Relaxed surfaces of FeCo2 (P-3m1)

Miller indices refer to the conventional cell with roughly a = 4.0 Å, c = 2.4 Å. A slab's termination, or an adsorbate's site, needn't be the most stable one. Unless it was free, the lattice is the bulk crystal's, which may come from another functional.

A (01-11) slab (10 Co and 5 Fe atoms, net moment 33.1 μB), relaxed in r2SCAN:
15
Lattice="3.9851 0 0 -1.9925 4.2321 0 0 0 22.1586" pbc="T T F"
Fe 1.993 4.218 7.027
Co 1.993 1.432 7.171
Co 0 2.796 7.162
Co 1.993 0.011 9.077
Fe 0 1.405 9.072
Co 1.993 2.843 9.065
Co 0 0.005 11.075
Co 1.993 1.434 11.084
Fe 0 2.836 11.079
Fe 1.993 0.034 13.086
Co 0 1.428 13.082
Co 1.993 2.828 13.093
Co 0 0.007 14.988
Co 0 2.876 14.997
Fe 1.993 1.453 15.131

A (01-11) slab with O added as an adsorbate (30 Co, 15 Fe and 1 O atoms, net moment 100.3 μB), relaxed in r2SCAN with the first 27 atoms held:
46
Lattice="-5.9776 4.2321 0 -5.9776 -4.2321 0 0 0 22.1586" pbc="T T F"
Fe -7.97 -0.014 5.777
Fe -3.985 -0.014 5.777
Fe -5.978 4.218 5.777
Co -7.97 -2.8 5.921
Co -3.985 -2.8 5.921
Co -5.978 -1.436 5.912
Co -5.978 1.432 5.921
Co -7.97 2.796 5.912
Co -3.985 2.796 5.912
Fe -5.978 -2.827 7.822
Co -7.97 -1.389 7.815
Co -3.985 -1.389 7.815
Co -9.963 0.011 7.827
Co -5.978 0.011 7.827
Co -1.993 0.011 7.827
Fe -7.97 1.405 7.822
Fe -3.985 1.405 7.822
Co -5.978 2.843 7.815
Co -5.978 -4.227 9.825
Co -7.97 -2.798 9.834
Co -3.985 -2.798 9.834
Fe -9.963 -1.396 9.829
Fe -5.978 -1.396 9.829
Fe -1.993 -1.396 9.829
Co -7.97 0.005 9.825
Co -3.985 0.005 9.825
Co -5.978 1.434 9.834
Co -5.992 -2.801 11.843
Co -7.97 -1.402 11.831
Co -4.002 -1.409 11.838
Fe -1.993 0.011 11.807
Co -7.97 1.42 11.821
Co -3.971 1.431 11.843
Co -5.961 2.823 11.838
Fe -9.958 0.023 11.866
Fe -5.982 0.023 11.866
Co -1.993 -1.35 13.725
Co -11.915 -0.022 13.722
Co -4.025 -0.022 13.722
Co -9.88 -1.38 13.832
Co -6.061 -1.38 13.832
Co -7.97 0.186 13.804
Fe -4.014 -2.731 13.851
Fe -1.993 1.286 13.906
Fe -5.949 1.501 13.851
O -7.97 -1.339 14.861

A (01-11) slab with O added as an adsorbate (30 Co, 15 Fe and 1 O atoms, net moment 100.3 μB), relaxed in r2SCAN with the first 27 atoms held:
46
Lattice="-5.9776 4.2321 0 -5.9776 -4.2321 0 0 0 22.1586" pbc="T T F"
Fe -7.97 -0.014 5.777
Fe -3.985 -0.014 5.777
Fe -5.978 4.218 5.777
Co -7.97 -2.8 5.921
Co -3.985 -2.8 5.921
Co -5.978 -1.436 5.912
Co -5.978 1.432 5.921
Co -7.97 2.796 5.912
Co -3.985 2.796 5.912
Fe -5.978 -2.827 7.822
Co -7.97 -1.389 7.815
Co -3.985 -1.389 7.815
Co -9.963 0.011 7.827
Co -5.978 0.011 7.827
Co -1.993 0.011 7.827
Fe -7.97 1.405 7.822
Fe -3.985 1.405 7.822
Co -5.978 2.843 7.815
Co -5.978 -4.227 9.825
Co -7.97 -2.798 9.834
Co -3.985 -2.798 9.834
Fe -9.963 -1.396 9.829
Fe -5.978 -1.396 9.829
Fe -1.993 -1.396 9.829
Co -7.97 0.005 9.825
Co -3.985 0.005 9.825
Co -5.978 1.434 9.834
Co -5.977 -2.805 11.801
Fe -5.977 0.055 11.822
Co -7.993 1.427 11.818
Co -3.961 1.427 11.818
Co -5.978 2.823 11.838
Co -7.946 -1.402 11.868
Co -4.008 -1.402 11.868
Fe -9.976 0.03 11.855
Fe -1.979 0.03 11.855
Co -9.912 -1.414 13.741
Co -2.041 -1.413 13.741
Co -8.032 0.066 13.732
Co -3.921 0.066 13.732
Co -5.977 -1.15 13.814
Co -5.976 4.022 13.815
Fe -5.977 1.44 13.861
Fe -7.881 -2.769 13.952
Fe -4.072 -2.768 13.951
O -5.976 -2.807 14.746

A (01-11) slab (30 Co and 15 Fe atoms, net moment 99.9 μB), relaxed in r2SCAN with the first 27 atoms held:
45
Lattice="-5.9776 4.2321 0 -5.9776 -4.2321 0 0 0 22.1586" pbc="T T F"
Fe -7.97 -0.014 5.777
Fe -3.985 -0.014 5.777
Fe -5.978 4.218 5.777
Co -7.97 -2.8 5.921
Co -3.985 -2.8 5.921
Co -5.978 -1.436 5.912
Co -5.978 1.432 5.921
Co -7.97 2.796 5.912
Co -3.985 2.796 5.912
Fe -5.978 -2.827 7.822
Co -7.97 -1.389 7.815
Co -3.985 -1.389 7.815
Co -9.963 0.011 7.827
Co -5.978 0.011 7.827
Co -1.993 0.011 7.827
Fe -7.97 1.405 7.822
Fe -3.985 1.405 7.822
Co -5.978 2.843 7.815
Co -5.978 -4.227 9.825
Co -7.97 -2.798 9.834
Co -3.985 -2.798 9.834
Fe -9.963 -1.396 9.829
Fe -5.978 -1.396 9.829
Fe -1.993 -1.396 9.829
Co -7.97 0.005 9.825
Co -3.985 0.005 9.825
Co -5.978 1.434 9.834
Co -5.977 -2.803 11.835
Co -7.97 -1.404 11.845
Co -3.985 -1.404 11.845
Fe -9.963 0.034 11.84
Fe -5.977 0.035 11.84
Fe -1.992 0.034 11.84
Co -7.97 1.429 11.836
Co -3.985 1.43 11.835
Co -5.978 2.827 11.845
Co -5.976 -4.223 13.74
Co -9.962 -1.357 13.75
Co -5.977 -1.357 13.749
Co -1.991 -1.356 13.75
Co -7.969 0.008 13.74
Co -3.985 0.009 13.74
Fe -7.969 -2.779 13.886
Fe -3.984 -2.779 13.886
Fe -5.977 1.453 13.886
